Relaxed surfaces of Pt2SbP7F24 (R3m)

Miller indices refer to the conventional cell with roughly a = 11.6 Å, c = 14.6 Å. A slab's termination, or an adsorbate's site, needn't be the most stable one. Unless it was free, the lattice is the bulk crystal's, which may come from another functional.

A (11-20) slab (48 F, 14 P, 4 Pt and 2 Sb atoms), relaxed in r2SCAN+rVV10:
68
Lattice="8.1137 0 0 0.3456 11.5909 0 0 0 25.6956" pbc="T T F"
F 6.883 1.127 7.13
F 3.236 4.772 7.113
F 7.165 10.364 7.138
F 3.25 7.114 7.223
P 7.056 11.549 8.138
F 1.495 5.917 8.236
P 3.046 5.892 8.171
F 5.513 11.579 8.287
F 1.41 3.132 8.519
F 5.417 3.024 8.792
F 5.513 8.623 8.848
F 1.444 8.688 8.832
F 3.238 1.661 9.924
Sb 1.365 1.898 9.948
F 3.115 9.922 9.937
P 5.517 3.999 10.004
F 7.076 4.153 9.992
Pt 4.267 5.837 10.045
P 5.586 7.621 10.046
P 1.571 9.723 9.986
Pt 8.304 11.454 9.977
F 7.137 7.434 10.05
F 5.425 2.948 11.152
F 1.498 8.732 11.18
F 5.495 8.672 11.198
F 1.42 3.231 11.284
F 5.21 0.004 11.712
F 1.408 5.94 11.691
P 2.957 5.872 11.846
P 7.103 11.576 11.838
F 6.928 1.179 12.821
F 7.057 4.618 12.835
F 3.107 7.069 12.843
F 3.203 10.522 12.795
F 2.934 1.273 12.852
F 3.03 4.727 12.9
F 7.101 6.975 12.875
F 7.23 10.413 12.861
P 2.784 0.077 13.85
P 6.931 5.781 13.858
F 1.235 0.144 14.005
F 5.383 5.8 13.984
F 1.593 9.026 14.412
F 1.325 2.936 14.516
F 5.322 2.876 14.498
F 5.598 8.744 14.544
F 6.964 1.638 15.646
P 5.413 1.826 15.65
Pt 4.094 0.042 15.651
P 1.398 3.927 15.709
Pt 8.131 5.659 15.718
Sb 1.537 7.694 15.748
P 5.69 9.794 15.691
F 7.249 9.949 15.703
F 2.942 4.126 15.759
F 3.41 7.457 15.772
F 5.34 2.827 16.847
F 1.271 2.893 16.864
F 5.59 8.82 16.904
F 1.583 8.927 17.176
F 5.34 5.783 17.408
F 1.323 0.121 17.459
P 2.873 0.097 17.524
P 6.883 5.753 17.558
F 3.078 1.318 18.472
F 6.992 4.569 18.557
F 7.056 6.922 18.566
F 3.409 10.567 18.582

A (10-11) slab (48 F, 14 P, 4 Pt and 2 Sb atoms), relaxed in r2SCAN+rVV10 with the first 34 atoms held:
68
Lattice="8.1137 0 0 -0.1728 8.1119 0 0 0 32.2117" pbc="T T F"
P 2.417 3.026 12.809
P 4.967 5.631 12.809
F 2.503 1.476 12.944
F 0.863 3.152 12.933
F 6.518 5.578 12.944
F 0.827 7.133 12.857
F 4.808 7.182 12.933
F 6.59 1.492 13.234
Pt 3.686 4.334 14.09
F 0.824 5.491 15.224
F 2.468 7.171 15.224
F 0.883 1.49 15.25
P 2.375 5.618 15.348
F 6.47 7.197 15.25
F 4.867 1.527 15.358
P 4.967 3.08 15.414
F 6.518 3.214 15.358
P 0.981 1.616 16.796
P 6.347 7.096 16.796
F 2.527 1.525 16.928
F 0.827 3.159 16.915
F 2.468 5.526 16.903
F 6.47 5.553 16.928
F 4.8 7.218 16.915
F 4.808 3.236 16.962
Pt 7.867 0.241 18.026
F 0.71 5.603 19.333
F 2.354 7.282 19.333
F 4.49 1.62 19.376
F 2.33 3.298 19.367
F 6.417 3.588 19.376
F 4.694 5.712 19.367
P 0.808 7.151 19.426
Sb 6.374 1.703 19.458
F 1.089 1.299 7.129
F 6.665 6.995 7.129
P 1.168 1.445 8.677
P 6.521 6.914 8.677
F 2.713 1.39 8.818
F 0.969 2.985 8.769
F 6.609 5.37 8.818
F 4.977 7.08 8.769
Pt 8.052 0.061 9.901
F 4.683 1.445 11.217
F 6.596 3.399 11.217
F 0.889 5.43 11.222
F 2.531 7.107 11.222
F 2.497 3.121 11.254
F 4.874 5.549 11.254
P 0.986 6.978 11.319
Sb 6.565 1.516 11.351
P 2.246 3.194 20.923
P 4.796 5.798 20.923
F 0.69 3.313 21.046
F 0.649 7.308 20.962
F 4.643 7.352 21.046
F 2.32 1.641 21.057
F 6.349 5.757 21.057
F 6.416 1.662 21.341
Pt 3.514 4.503 22.187
F 0.658 5.647 23.333
F 2.309 7.334 23.333
F 4.66 1.722 23.537
F 6.318 3.416 23.537
P 2.204 5.785 23.453
P 4.772 3.271 23.564
F 2.314 5.677 25.002
F 4.564 3.475 25.095

A (10-10) slab (96 F, 28 P, 8 Pt and 4 Sb atoms), relaxed in r2SCAN+rVV10 with the first 69 atoms held:
136
Lattice="11.3517 0 0 0 14.3495 0 0 0 29.7238" pbc="T T F"
P 0 13.555 11.604
P 3.853 1.703 11.703
P 7.499 1.703 11.703
P 3.835 8.772 11.693
P 7.517 8.772 11.693
F 4.298 12.947 11.96
F 7.053 12.947 11.96
F 4.5 5.43 12.077
F 6.851 5.43 12.077
F 1.18 5.618 12.111
F 10.171 5.618 12.111
F 1.175 12.667 12.099
F 10.177 12.667 12.099
F 2.806 0.835 12.462
F 8.546 0.835 12.462
F 2.819 7.884 12.462
F 8.533 7.884 12.462
F 0 7.545 12.734
F 0 0.255 12.753
Pt 5.676 2.434 12.755
P 5.676 4.659 12.755
Pt 5.676 9.398 12.755
Sb 5.676 11.932 12.755
F 1.683 3.101 13.705
F 9.669 3.101 13.705
F 1.689 10.401 13.694
F 9.662 10.401 13.694
F 5.676 5.43 14.113
F 5.676 12.947 14.346
F 2.836 5.038 14.395
F 8.516 5.038 14.395
F 2.82 12.328 14.404
F 8.532 12.328 14.404
P 5.676 1.703 14.861
P 5.676 8.772 14.881
P 1.841 3.989 14.969
P 9.511 3.989 14.969
P 1.823 11.269 14.98
P 9.529 11.269 14.98
F 1.377 8.164 15.237
F 9.974 8.164 15.237
F 1.175 0.647 15.354
F 10.176 0.647 15.354
F 4.495 0.835 15.388
F 6.856 0.835 15.388
F 4.501 7.884 15.376
F 6.85 7.884 15.376
F 2.857 3.101 15.739
F 8.495 3.101 15.739
F 2.87 10.401 15.739
F 8.482 10.401 15.739
F 5.676 2.762 16.011
Pt 0 4.615 16.032
Sb 0 7.148 16.032
F 5.676 9.821 16.03
Pt 0 12.001 16.032
P 0 14.225 16.032
F 3.986 5.618 16.971
F 7.365 5.618 16.971
F 3.993 12.667 16.982
F 7.358 12.667 16.982
F 0 0.647 17.39
F 0 8.164 17.623
F 2.84 0.255 17.672
F 8.512 0.255 17.672
F 2.856 7.545 17.681
F 8.496 7.545 17.681
P 0 11.269 18.137
P 0 3.989 18.158
F 1.637 5.713 7.078
F 9.715 5.713 7.078
F 1.697 12.587 7.165
F 9.655 12.587 7.165
F 2.821 0.201 7.814
F 8.531 0.201 7.814
F 2.78 7.617 7.831
F 8.572 7.617 7.831
P 1.811 6.529 8.388
P 9.541 6.529 8.388
P 1.851 13.495 8.416
P 9.501 13.495 8.416
F 1.369 3.315 8.571
F 9.983 3.315 8.571
F 1.171 10.222 8.805
F 10.18 10.222 8.805
F 2.866 5.636 9.098
F 8.486 5.636 9.098
F 2.883 12.635 9.195
F 8.469 12.635 9.195
Sb 0 2.328 9.416
Pt 0 7.235 9.489
P 0 9.449 9.494
Pt 0 14.138 9.466
F 3.988 0.843 10.412
F 7.363 0.843 10.412
F 3.998 7.885 10.427
F 7.354 7.885 10.427
F 0 10.237 10.844
F 0 3.4 10.97
F 2.862 2.764 11.122
F 8.49 2.764 11.122
F 2.85 9.824 11.107
F 8.502 9.824 11.107
P 0 6.487 11.579
P 3.837 13.555 18.243
P 7.515 13.555 18.243
P 3.858 6.493 18.254
P 7.494 6.493 18.254
F 4.286 3.373 18.55
F 7.065 3.373 18.55
F 4.498 10.243 18.619
F 6.854 10.243 18.619
F 1.175 3.099 18.652
F 10.177 3.099 18.652
F 1.183 10.409 18.66
F 10.169 10.409 18.66
F 2.81 5.634 19.024
F 8.541 5.634 19.024
F 2.817 12.675 19.018
F 8.535 12.675 19.018
Sb 5.676 2.356 19.32
F 0 5.038 19.303
Pt 5.676 7.243 19.288
P 5.676 9.46 19.282
F 0 12.343 19.271
Pt 5.676 14.171 19.316
F 5.676 10.222 20.647
F 5.676 3.362 20.918
P 5.676 6.59 21.423
P 5.676 13.534 21.444
F 4.5 12.654 21.947
F 6.852 12.654 21.947
F 4.493 5.751 21.978
F 6.859 5.751 21.978
F 5.676 7.708 22.51
F 5.676 0.247 22.579

A (21-31) slab (72 F, 21 P, 6 Pt and 3 Sb atoms), relaxed in r2SCAN+rVV10 with the first 63 atoms held:
102
Lattice="8.1137 0 0 0.5183 18.2893 0 0 0 29.428" pbc="T T F"
F 7.114 5.741 11.489
F 7.423 14.988 11.52
F 5.3 1.317 11.791
F 1.298 1.352 11.803
F 5.587 10.509 11.828
P 7.132 10.433 11.97
Pt 4.6 16.561 12.033
P 6.96 4.305 12.067
F 5.414 4.282 12.226
F 5.784 13.491 12.273
F 1.696 13.633 12.527
F 7.463 18.1 12.536
F 7.23 9.004 12.572
F 3.247 9.117 12.555
P 5.912 18.269 12.591
P 1.422 1.947 13.233
F 2.968 2.108 13.286
F 3.306 11.329 13.33
F 7.287 11.252 13.283
F 1.524 7.217 13.505
F 5.611 6.953 13.626
F 1.768 16.118 13.666
Pt 8.187 3.619 13.779
P 3.319 16.023 13.776
P 3.146 9.884 13.907
F 1.298 0.622 14.037
F 5.3 0.587 14.026
F 1.596 9.896 14.051
F 7.403 14.525 14.334
F 3.451 5.453 14.378
Sb 1.567 5.564 14.414
F 3.42 14.606 14.414
P 5.697 7.549 15.062
F 7.251 7.717 15.117
F 3.478 16.849 15.094
F 7.46 16.76 15.086
F 5.414 3.238 15.425
F 5.645 12.335 15.388
F 1.643 12.37 15.4
P 6.96 3.162 15.567
Pt 4.428 9.29 15.63
P 7.305 15.324 15.664
F 5.76 15.301 15.823
F 5.611 6.22 15.87
F 1.524 6.362 16.124
F 7.29 10.829 16.133
F 7.058 1.733 16.169
F 3.074 1.846 16.152
P 5.739 10.998 16.188
P 1.767 12.965 16.83
F 7.114 3.981 16.88
F 3.133 4.058 16.927
F 3.314 13.127 16.883
F 1.869 18.236 17.102
F 5.956 17.971 17.223
F 1.596 8.848 17.263
P 3.146 8.752 17.373
Pt 0.419 14.637 17.376
P 2.973 2.613 17.504
F 1.423 2.626 17.648
F 1.643 11.641 17.634
F 5.645 11.606 17.623
F 3.247 7.336 18.011
F 7.166 10.671 7.163
F 7.271 12.929 7.827
F 1.475 8.596 8.218
P 7.099 11.523 8.463
F 5.557 11.522 8.644
F 3.536 16.428 8.928
P 1.616 9.211 9.64
F 3.066 0.34 9.735
F 3.158 9.411 9.651
F 1.737 14.463 9.882
F 5.793 14.231 10.028
Pt 8.356 10.872 10.174
P 3.37 17.182 10.277
F 1.82 17.206 10.358
F 1.535 7.892 10.454
F 7.062 3.513 10.732
F 3.608 12.678 10.756
Sb 1.727 12.826 10.822
P 5.868 14.823 11.469
F 3.781 16.412 17.952
Sb 1.903 16.587 18.017
P 5.517 0.278 18.663
F 7.076 0.431 18.729
F 3.332 9.585 18.677
F 5.481 5.061 18.989
F 5.745 14.247 19.034
Pt 4.259 2.021 19.213
P 7.289 14.16 19.161
F 5.951 17.234 19.469
F 7.127 3.54 19.729
F 7.389 12.72 19.737
F 1.946 17.37 19.734
P 5.581 3.721 19.777
F 7.472 14.951 20.485
F 1.425 1.685 20.855
P 2.971 1.586 20.986
F 5.475 4.308 21.215
F 3.074 0.222 21.72
F 3.14 2.511 22.229

A (01-12) slab (48 F, 14 P, 4 Pt and 2 Sb atoms), relaxed in r2SCAN+rVV10 with the first 24 atoms held:
68
Lattice="8.1137 0 0 0 11.3517 0 0 0 26.1796" pbc="T T F"
F 0.827 2.836 11.215
F 0.827 8.516 11.215
F 4.808 2.856 11.303
F 4.808 8.496 11.303
F 0.824 5.676 11.698
F 4.49 0 11.838
P 2.375 5.676 11.875
Sb 6.374 0 11.955
F 2.468 4.5 12.898
F 6.47 4.501 12.935
F 2.468 6.851 12.898
F 6.47 6.85 12.935
F 2.33 1.18 13.03
F 2.33 10.171 13.03
F 6.417 1.377 13.244
F 6.417 9.974 13.244
P 6.347 5.676 13.945
P 2.244 0 14.042
F 4.8 5.676 14.115
F 0.69 0 14.219
F 0.71 2.819 14.653
F 0.71 8.533 14.653
F 4.694 2.87 14.755
F 4.694 8.482 14.755
F 6.591 1.173 7.137
F 6.591 10.179 7.137
F 2.631 4.502 7.209
F 2.631 6.85 7.209
P 6.481 0 8.152
P 2.463 5.676 8.219
F 4.938 0 8.345
F 0.91 5.676 8.309
F 4.885 2.836 8.948
F 0.891 2.854 8.86
F 0.891 8.497 8.86
F 4.885 8.516 8.948
Pt 7.853 0 9.897
P 0.976 1.835 10.036
P 0.976 9.517 10.036
F 2.521 1.669 10.057
P 4.962 3.862 10.123
F 6.516 4.008 10.149
Pt 3.686 5.676 10.079
F 6.516 7.344 10.149
P 4.962 7.489 10.123
F 2.521 9.683 10.057
Pt 7.679 5.676 15.704
P 0.812 3.848 15.819
F 2.356 4.035 15.806
F 2.356 7.316 15.806
P 0.812 7.503 15.819
Pt 3.524 0 15.853
P 4.796 1.822 15.907
P 4.796 9.53 15.907
F 6.349 1.697 15.975
F 6.349 9.655 15.975
F 0.712 2.859 17.014
F 0.712 8.492 17.014
F 4.63 2.814 17.101
F 4.63 8.538 17.101
F 0.693 0 17.519
P 2.239 0 17.681
F 4.285 5.676 17.682
Sb 6.169 5.676 17.772
F 2.372 1.176 18.687
F 2.372 10.176 18.687
F 6.282 4.295 19.044
F 6.282 7.056 19.044

A (02-21) slab (72 F, 21 P, 6 Pt and 3 Sb atoms), relaxed in r2SCAN+rVV10 with the first 61 atoms held:
102
Lattice="11.3517 0 0 -5.6758 10.112 0 0 0 30.6379" pbc="T T F"
F 3.993 1.117 11.822
F 7.358 1.117 11.822
F 2.84 3.174 11.796
F 8.512 3.174 11.796
F -1.175 6.184 11.79
F 1.175 6.184 11.79
F 0 8.228 11.8
F 4.298 6.404 12.013
F 7.053 6.404 12.013
F 0 3.453 12.19
F -2.806 8.682 12.263
F 2.806 8.682 12.263
Pt 0 0.179 12.504
P 0 6.864 12.546
P 0 2.283 13.225
P -3.853 9.258 13.262
P 3.853 9.258 13.262
F -1.175 2.793 14.116
F 1.175 2.793 14.116
F 4.495 2.982 14.145
F 6.856 2.982 14.145
F -2.856 10.073 14.15
F 2.856 10.073 14.15
F 5.676 5.007 14.18
F -3.986 8.02 14.198
F 3.986 8.02 14.198
F 5.676 0.528 14.406
F -2.857 5.239 14.547
F 2.857 5.239 14.547
Pt 0 6.767 14.76
P 5.676 3.632 14.925
P -1.841 5.83 15.563
P 1.841 5.83 15.563
Sb 0 9.164 15.581
F 0 1.579 16.45
F -2.836 6.637 16.446
F 2.836 6.637 16.446
F -4.501 9.647 16.44
F 4.501 9.647 16.44
F -1.683 4.58 16.472
F 1.683 4.58 16.472
F -1.377 9.867 16.663
F 1.377 9.867 16.663
F 5.676 6.916 16.84
F 2.806 2.033 16.913
F 8.546 2.033 16.913
P 0 0.215 17.197
Pt 5.676 3.642 17.154
P 3.853 2.609 17.913
P 7.499 2.609 17.913
P 5.676 5.746 17.875
F 3.986 1.371 18.848
F 7.365 1.371 18.848
F 2.856 3.424 18.8
F 8.496 3.424 18.8
F 4.5 6.256 18.767
F 6.851 6.256 18.767
F -1.18 6.445 18.795
F 1.18 6.445 18.795
F 0 8.47 18.83
F 0 3.991 19.056
F 4.502 2.734 7.128
F 6.85 2.734 7.128
F 5.676 4.779 7.163
P 5.676 3.407 7.893
F 0 1.558 9.544
F -4.496 9.64 9.497
F 4.496 9.64 9.497
F 5.676 7.127 9.743
F 2.823 1.781 9.897
F 8.528 1.781 9.897
Pt 5.676 3.299 10.107
P 0 0.178 10.272
P 3.838 2.367 10.92
P 7.514 2.367 10.92
Sb 5.676 5.68 10.955
F -2.809 8.714 19.204
F 2.809 8.714 19.204
Pt 0 0.118 19.404
P 0 7.095 19.586
Sb 0 2.515 20.231
P -3.839 9.291 20.212
P 3.839 9.291 20.212
F -4.009 8.033 21.107
F 4.009 8.033 21.107
F -2.867 10.091 21.122
F 2.867 10.091 21.122
F -1.369 3.195 21.334
F 1.369 3.195 21.334
F 5.676 0.271 21.502
F -2.883 5.5 21.657
F 2.883 5.5 21.657
Pt 0 7.109 21.799
P 0 9.21 22.529
P -1.815 6.097 22.616
P 1.815 6.097 22.616
F -1.174 9.701 23.428
F 1.174 9.701 23.428
F -2.772 6.951 23.504
F 2.772 6.951 23.504
F -1.651 4.893 23.582
F 1.651 4.893 23.582

A (12-32) slab (96 F, 28 P, 8 Pt and 4 Sb atoms), relaxed in r2SCAN+rVV10 with the first 71 atoms held:
136
Lattice="11.596 0 0 0.2418 13.9511 0 0 0 30.1153" pbc="T T F"
P 5.985 0.824 11.605
P 6.187 7.824 11.671
F 8.968 4.463 12.123
F 3.253 11.406 12.079
F 9.186 11.48 12.191
F 3.481 4.323 12.276
F 6.209 11.009 12.396
F 6.198 4.064 12.45
F 10.197 6.369 12.77
F 2.102 13.339 12.763
F 10.424 13.373 12.81
F 2.132 6.588 13.077
Pt 5.901 0.041 13.676
F 0.411 9.129 13.739
P 6.227 11.779 13.745
F 0.4 2.195 13.785
P 6.187 4.857 13.79
Pt 6.196 7.086 13.773
F 9.279 1.947 13.974
F 9.051 8.701 14.012
F 3.17 1.756 14.057
F 3.388 8.783 14.119
F 1.619 11.035 14.423
F 5.059 11.029 14.444
F 7.417 11.039 14.421
F 10.857 11.06 14.422
F 1.588 4.089 14.492
F 5.042 4.084 14.509
F 7.386 4.118 14.471
F 10.84 4.136 14.472
P 4.183 0.855 14.816
Sb 7.991 0.873 14.842
P 8.031 7.817 14.796
P 4.403 7.855 14.85
P 0.429 10.156 14.904
P 0.389 3.206 14.97
F 9.051 6.788 15.379
F 3.412 13.796 15.422
F 3.388 6.862 15.491
F 9.52 13.656 15.576
F 0.411 6.391 15.695
F 0.642 13.397 15.75
F 4.399 1.75 16.069
F 7.9 8.721 16.062
F 4.626 8.755 16.11
F 7.93 1.97 16.376
F 6.209 4.511 17.038
P 0.429 7.16 17.045
Pt 0.345 9.374 16.976
P 0.389 0.239 17.09
Pt 0.398 2.468 17.073
F 6.44 11.528 17.085
F 3.253 4.083 17.312
F 3.722 11.279 17.274
F 9.186 4.165 17.418
F 9.21 11.089 17.356
F 1.619 6.42 17.72
F 5.059 6.442 17.721
F 7.417 6.417 17.722
F 10.857 6.411 17.744
F 7.628 13.422 17.791
F 11.082 13.417 17.808
F 1.83 13.451 17.77
F 5.284 13.469 17.771
P 2.233 3.198 18.096
P 10.201 3.237 18.15
Sb 2.435 10.206 18.141
P 10.223 10.188 18.115
P 6.227 5.538 18.204
P 6.429 12.539 18.27
F 3.253 2.17 18.678
F 0.162 4.387 7.139
F 0.392 11.287 7.246
F 1.392 6.282 7.81
F 10.627 6.336 7.795
F 1.56 13.24 7.843
F 10.799 13.224 7.847
P 0.188 5.427 8.295
P 0.389 12.362 8.372
F 0.119 1.664 9.099
F 0.266 8.726 9.102
P 0.174 2.442 10.449
Pt 0.095 4.652 10.37
F 6.216 13.744 10.439
F 6.204 6.812 10.491
P 0.327 9.464 10.477
Pt 0.397 11.682 10.491
F 3.456 6.514 10.64
F 3.241 13.303 10.702
F 8.97 6.37 10.755
F 9.192 13.363 10.799
F 1.389 1.703 11.08
F 4.818 1.723 11.109
F 7.178 1.7 11.124
F 1.484 8.625 11.104
F 10.624 1.684 11.174
F 5.037 8.746 11.176
F 7.386 8.71 11.204
F 10.727 8.728 11.157
P 9.981 5.471 11.521
P 2.23 12.428 11.507
Sb 2.176 5.477 11.559
P 10.215 12.466 11.564
F 9.214 9.172 18.714
F 9.198 2.238 18.795
F 3.693 9.007 18.87
F 6.246 1.79 19.06
F 6.422 8.75 19.086
F 2.096 4.095 19.362
F 10.432 4.13 19.408
F 10.444 11.07 19.373
F 2.38 11.265 19.698
Pt 6.159 4.794 20.285
P 6.253 2.587 20.397
P 6.423 9.576 20.411
Pt 6.439 11.795 20.358
F 9.595 6.7 20.59
F 9.288 13.412 20.624
F 3.408 6.502 20.672
F 3.64 13.495 20.814
F 5.073 1.848 21.092
F 7.426 1.848 21.102
F 7.62 8.84 21.1
F 5.282 8.819 21.154
P 4.423 5.597 21.421
Sb 8.271 5.657 21.442
P 8.272 12.519 21.397
P 4.679 12.566 21.501
F 3.419 4.561 21.996
F 9.274 11.477 21.97
F 9.491 4.417 22.165
F 3.706 11.557 22.169
F 4.627 6.458 22.696
F 8.12 13.398 22.671
F 4.97 13.445 22.754
F 8.208 6.702 23.005

A (01-11) slab (96 F, 28 P, 8 Pt and 4 Sb atoms), relaxed in r2SCAN+rVV10 with the first 79 atoms held:
136
Lattice="11.3517 0 0 -5.6758 17.394 0 0 0 29.3603" pbc="T T F"
F 2.82 5.304 11.744
F 8.532 5.304 11.744
F 0 13.899 11.689
P 3.835 0.838 11.971
P 7.517 0.838 11.971
P 0 12.384 12.044
F 5.676 5.782 12.142
F -2.806 14.212 12.257
F 2.806 14.212 12.257
F -1.175 8.042 12.469
F 1.175 8.042 12.469
F 4.495 8.216 12.547
F 6.856 8.216 12.547
F -1.683 16.784 12.513
F 1.683 16.784 12.513
Sb 5.676 4.045 12.88
Pt 5.676 15.698 12.919
F 2.84 1.379 13.038
F 8.512 1.379 13.038
F 5.676 10.158 13.122
P -3.853 14.5 13.374
P 3.853 14.5 13.374
F 0 1.542 13.492
P 5.676 8.634 13.472
F -2.857 10.284 13.538
F 2.857 10.284 13.538
F -1.175 4.281 13.837
F 1.175 4.281 13.837
F -3.986 13.057 13.944
F 3.986 13.057 13.944
F 4.298 4.434 14.11
F 7.053 4.434 14.11
P 0 0.139 14.176
Pt 0 11.699 14.151
F 0 6.249 14.393
F -2.856 15.048 14.447
F 2.856 15.048 14.447
P 0 4.734 14.747
P -1.841 10.582 14.675
P 1.841 10.582 14.675
F 0 15.526 14.845
F 2.806 6.562 14.961
F 8.546 6.562 14.961
F 1.175 0.392 15.172
F 10.176 0.392 15.172
F -1.683 9.134 15.216
F 1.683 9.134 15.216
F 4.495 0.566 15.25
F 6.856 0.566 15.25
Pt 5.676 8.048 15.622
Sb 0 13.789 15.583
F -2.836 11.123 15.741
F 2.836 11.123 15.741
F 5.676 2.508 15.825
P 3.853 6.85 16.077
P 7.499 6.85 16.077
P 5.676 0.984 16.176
F 2.857 2.634 16.241
F 8.495 2.634 16.241
F 5.676 11.286 16.196
F -4.501 14.025 16.54
F 4.501 14.025 16.54
F 3.986 5.407 16.647
F 7.365 5.407 16.647
F -1.377 14.178 16.814
F 1.377 14.178 16.814
Pt 0 4.049 16.855
P 5.676 9.883 16.88
F 5.676 15.993 17.096
F 2.856 7.398 17.151
F 8.496 7.398 17.151
P 1.841 2.932 17.378
P 9.511 2.932 17.378
F 0 7.876 17.549
P 5.676 14.478 17.451
F -2.87 16.306 17.664
F 2.87 16.306 17.664
F 4.5 10.136 17.875
F 6.851 10.136 17.875
F -1.177 6.075 7.166
F 1.177 6.075 7.166
F 0 8.044 7.692
P 0 6.535 8.075
F 4.502 2.174 8.411
F 6.849 2.174 8.411
F 5.676 4.146 8.957
P 5.676 2.636 9.321
F 2.86 4.516 9.53
F 8.491 4.516 9.53
F -4.502 15.736 9.86
F 4.502 15.736 9.86
Pt 0 5.96 10.224
F 0 0.332 10.32
P 1.823 4.779 10.668
P 9.529 4.779 10.668
F 2.815 0.53 10.835
F 8.537 0.53 10.835
F 0 9.191 10.789
P 5.676 16.231 10.756
F -1.174 11.933 11.129
F 1.174 11.933 11.129
F 1.701 3.307 11.171
F 9.651 3.307 11.171
Pt 5.676 1.955 11.434
P 0 7.792 11.482
F 1.672 1.48 17.905
F 9.679 1.48 17.905
Pt 5.676 0.388 18.309
Sb 0 6.15 18.31
F 2.832 3.455 18.454
F 8.52 3.455 18.454
P -1.823 16.599 18.783
P 1.823 16.599 18.783
F 5.676 3.613 18.941
F -2.806 12.383 18.956
F 2.806 12.383 18.956
F -1.694 15.161 19.367
F 1.694 15.161 19.367
F -1.379 6.507 19.538
F 1.379 6.507 19.538
P 5.676 2.205 19.605
Pt 5.676 13.8 19.553
F -2.813 17.156 19.853
F 2.813 17.156 19.853
P -3.836 12.671 20.085
P 3.836 12.671 20.085
F 0 0.264 20.27
F 4.5 2.417 20.598
F 6.852 2.417 20.598
F 4.01 11.217 20.604
F 7.342 11.217 20.604
Sb 5.676 15.914 20.992
F -2.86 13.192 21.174
F 2.86 13.192 21.174
F -4.298 16.246 22.231
F 4.298 16.246 22.231

A (11-23) slab (72 F, 21 P, 6 Pt and 3 Sb atoms), relaxed in r2SCAN+rVV10 with the first 64 atoms held:
102
Lattice="8.1137 0 0 -0.1728 17.9867 0 0 0 29.937" pbc="T T F"
F 2.503 7.085 11.558
F 0.997 2.4 11.746
F 0.883 11.394 11.806
P 2.548 2.457 11.914
F 4.867 11.475 11.886
Pt 7.867 14.437 11.88
P 2.417 8.529 12.136
F 0.827 17.543 12.204
F 0.863 8.586 12.304
F 4.808 17.59 12.28
F 2.641 3.9 12.503
F 6.643 3.911 12.539
P 0.981 12.733 12.588
F 2.527 12.892 12.563
F 2.641 1.674 13.261
F 6.643 1.687 13.295
P 4.967 10.854 13.311
F 6.518 10.746 13.408
F 0.883 6.057 13.623
F 4.867 6.042 13.736
F 4.49 15.059 13.707
Sb 6.374 15.097 13.818
P 6.519 3.124 13.873
Pt 3.686 9.119 13.87
F 4.973 3.179 14.034
F 0.827 12.174 14.031
F 4.808 12.183 14.121
P 4.967 7.403 14.486
F 6.518 7.547 14.496
F 2.33 16.561 14.455
F 6.417 16.816 14.594
F 2.527 5.332 15.137
P 0.981 5.473 15.059
F 2.33 14.326 15.216
F 0.824 9.641 15.403
F 0.883 0.648 15.464
F 4.867 0.729 15.544
Pt 7.867 3.691 15.538
F 6.417 14.208 15.482
P 2.375 9.698 15.571
P 2.244 15.769 15.794
F 0.827 6.797 15.861
F 4.808 6.844 15.938
F 0.69 15.826 15.961
P 0.981 1.987 16.245
F 2.527 2.146 16.221
F 2.468 11.14 16.161
F 6.47 11.151 16.196
F 2.468 8.915 16.918
P 4.967 0.108 16.969
F 6.47 8.927 16.953
F 6.518 0 17.065
F 0.71 13.298 17.28
F 4.49 4.313 17.364
F 4.694 13.282 17.393
Sb 6.374 4.35 17.475
P 6.347 10.365 17.53
Pt 3.513 16.359 17.528
F 0.827 1.427 17.689
F 4.8 10.419 17.691
F 4.808 1.436 17.778
P 4.795 14.643 18.143
F 6.345 14.788 18.154
F 6.417 6.07 18.252
F 2.721 2.194 7.165
F 2.54 17.925 7.827
F 5.029 4.164 8.18
P 2.592 1.352 8.469
F 1.042 1.406 8.611
F 6.615 14.661 8.884
P 5.147 3.608 9.631
F 6.604 12.441 9.64
F 6.696 3.459 9.681
F 0.909 16.798 9.97
F 4.879 16.817 10.055
Pt 3.86 1.888 10.217
P 6.496 13.879 10.222
F 5.019 4.96 10.392
F 4.953 13.946 10.397
P 5.132 0.18 10.838
F 6.686 0.322 10.815
F 2.537 9.304 10.791
P 0.987 16.214 11.414
F 2.533 16.072 11.496
P 0.822 12.688 18.712
F 2.369 12.528 18.753
F 6.481 3.454 19.123
F 0.715 7.868 19.073
F 0.681 16.88 19.103
Pt 7.701 10.915 19.184
P 2.228 16.939 19.252
F 0.711 14.007 19.531
F 4.642 14.091 19.596
F 2.523 0.394 19.821
F 2.372 9.356 19.823
P 0.83 9.199 19.869
F 2.365 16.157 20.586
F 4.285 11.434 20.919
Sb 6.157 11.512 21.132
F 0.685 8.633 21.305
F 6.164 13.177 22.009
F 6.166 10.498 22.715
